Relaxed surfaces of VBO4 (I-4)

Miller indices refer to the conventional cell with roughly a = 4.9 Å, c = 7.2 Å. A slab's termination, or an adsorbate's site, needn't be the most stable one. Unless it was free, the lattice is the bulk crystal's, which may come from another functional.

A (100) slab (5 B, 20 O and 5 V atoms), relaxed in r2SCAN:
30
Lattice="4.8223 0 0 0 7.2265 0 0 0 26.8343" pbc="T T F"
O 0.417 6.434 7.355
O 3.108 0.799 8.085
V 4.651 0.027 8.554
B 2.313 1.536 8.903
O 0.986 1.291 9.059
O 2.876 2.566 9.644
O 4.369 6.238 9.938
O 1.272 4.685 10.534
V 2.485 3.604 10.993
B 0.07 5.425 10.973
O 3.893 4.439 11.43
O 0.473 6.253 12.121
O 1.95 2.671 12.306
O 3.508 0.996 12.943
V 0 0.01 13.417
B 2.411 1.823 13.417
O 1.314 0.996 13.892
O 2.872 2.671 14.528
O 4.35 6.253 14.714
O 0.929 4.439 15.404
V 2.337 3.604 15.842
B 4.752 5.425 15.862
O 3.55 4.685 16.3
O 0.453 6.238 16.896
O 1.946 2.566 17.19
O 3.836 1.291 17.775
B 2.509 1.536 17.931
V 0.171 0.027 18.28
O 1.714 0.799 18.749
O 4.405 6.434 19.479

A (112) slab (5 B, 20 O and 5 V atoms), relaxed in r2SCAN with the first 12 atoms held:
30
Lattice="4.9681 0 0 0 6.8197 0 0 0 27.1637" pbc="T T F"
O 2.615 2.14 12.24
O 0.122 6.23 12.444
O 4.492 4 13.077
O 1.805 4.68 13.098
V 2.915 3.41 13.335
B 0.431 5.115 13.335
O 0.274 5.55 14.72
O 2.749 2.82 14.924
O 2.152 0.59 15.557
O 4.433 1.27 15.578
V 0.575 0 15.814
B 3.059 1.705 15.814
O 2.312 2.332 7.363
O 4.382 3.996 8.006
O 1.597 4.856 8.303
V 2.711 3.468 8.369
B 0.285 4.812 8.645
O 4.824 5.592 9.716
O 2.568 2.867 9.993
O 1.85 0.619 10.587
O 4.158 1.271 10.653
B 2.774 1.746 10.843
V 0.288 0.015 10.856
O 2.94 2.09 17.194
O 0.314 6.165 17.398
O 2.08 4.696 17.839
B 0.748 4.936 17.907
V 3.168 3.377 18.337
O 4.831 4.041 18.382
O 2.763 2.852 19.757
